Relaxed structures from a DFT study of the reaction Rh(cod)(Cp)* + O* → Rh(cod)* + cyclo[CH(O)CHCHCHCH]* on Rh(111) precovered with 7.6 O per nm²

They can include metastable forms and reference structures, such as a clean host or a free molecule. Learned potentials proposed many of the starting structures, and made any amorphous part.

A slab (O12Rh100), relaxed in rev-vdW-DF2 with the first 50 atoms held:
112
Lattice="13.4753 0 0 -6.7377 11.67 0 0 0 27.5" pbc="T T F"
Rh 0 1.556 6
Rh 2.695 1.556 6
Rh 5.39 1.556 6
Rh 8.085 1.556 6
Rh 10.78 1.556 6
Rh -1.347 3.89 6
Rh 1.348 3.89 6
Rh 4.043 3.89 6
Rh 6.738 3.89 6
Rh 9.433 3.89 6
Rh -2.695 6.224 6
Rh 0 6.224 6
Rh 2.695 6.224 6
Rh 5.39 6.224 6
Rh 8.085 6.224 6
Rh -4.043 8.558 6
Rh -1.347 8.558 6
Rh 1.348 8.558 6
Rh 4.043 8.558 6
Rh 6.738 8.558 6
Rh -5.39 10.892 6
Rh -2.695 10.892 6
Rh 0 10.892 6
Rh 2.695 10.892 6
Rh 5.39 10.892 6
Rh 1.348 0.778 8.2
Rh 4.043 0.778 8.2
Rh 6.738 0.778 8.2
Rh 9.433 0.778 8.2
Rh 12.128 0.778 8.2
Rh 0 3.112 8.2
Rh 2.695 3.112 8.2
Rh 5.39 3.112 8.2
Rh 8.085 3.112 8.2
Rh 10.78 3.112 8.2
Rh -1.347 5.446 8.2
Rh 1.348 5.446 8.2
Rh 4.043 5.446 8.2
Rh 6.738 5.446 8.2
Rh 9.433 5.446 8.2
Rh -2.695 7.78 8.2
Rh 0 7.78 8.2
Rh 2.695 7.78 8.2
Rh 5.39 7.78 8.2
Rh 8.085 7.78 8.2
Rh -4.043 10.114 8.2
Rh -1.347 10.114 8.2
Rh 1.348 10.114 8.2
Rh 4.043 10.114 8.2
Rh 6.738 10.114 8.2
Rh 1.344 2.335 10.336
Rh 6.744 2.351 10.347
Rh -2.696 9.33 10.332
Rh -4.049 11.663 10.347
Rh 8.095 0.003 10.353
Rh 10.779 0.001 10.371
Rh 13.463 0.004 10.375
Rh 4.042 2.342 10.35
Rh 9.443 2.341 10.385
Rh 12.121 2.338 10.383
Rh -2.682 4.677 10.401
Rh 0.002 4.665 10.384
Rh 2.681 4.674 10.357
Rh 5.383 4.675 10.364
Rh 8.101 4.664 10.368
Rh -1.346 7 10.363
Rh 1.35 7 10.4
Rh 4.041 6.995 10.364
Rh 6.751 7.005 10.383
Rh 9.431 6.99 10.398
Rh 0.002 9.325 10.376
Rh 2.702 9.336 10.375
Rh 5.385 9.34 10.383
Rh 8.085 9.32 10.37
Rh -1.335 11.668 10.353
Rh 2.735 1.488 12.498
Rh 0.079 1.551 12.55
Rh 5.397 1.557 12.513
Rh 8.01 1.601 12.515
Rh -2.68 10.947 12.506
Rh 10.737 1.491 12.642
Rh 4.042 3.842 12.562
Rh 6.696 3.822 12.573
Rh 5.385 6.198 12.613
Rh 0.004 6.253 12.559
Rh 4.008 8.523 12.645
Rh -4.028 8.618 12.576
Rh -1.375 8.63 12.571
Rh -5.339 10.921 12.551
Rh -0.043 10.931 12.565
Rh 1.407 3.847 12.664
Rh 9.412 3.846 12.659
Rh 2.654 6.146 12.671
Rh 8.054 6.228 12.68
Rh 1.262 8.566 12.661
Rh 6.812 8.593 12.668
Rh 2.673 10.909 12.674
Rh 5.39 10.922 12.669
Rh -2.679 6.267 12.829
Rh -1.314 3.84 12.871
O 6.659 5.293 13.844
O 5.411 7.787 13.825
O 0.142 2.944 13.917
O 10.675 2.986 13.918
O 2.816 4.571 13.911
O 9.349 5.415 13.889
O -1.174 5.547 13.917
O 2.615 7.736 13.854
O -2.699 8.006 13.888
O 1.222 10.197 13.871
O 6.855 10.219 13.867
O 4.035 11.636 13.937
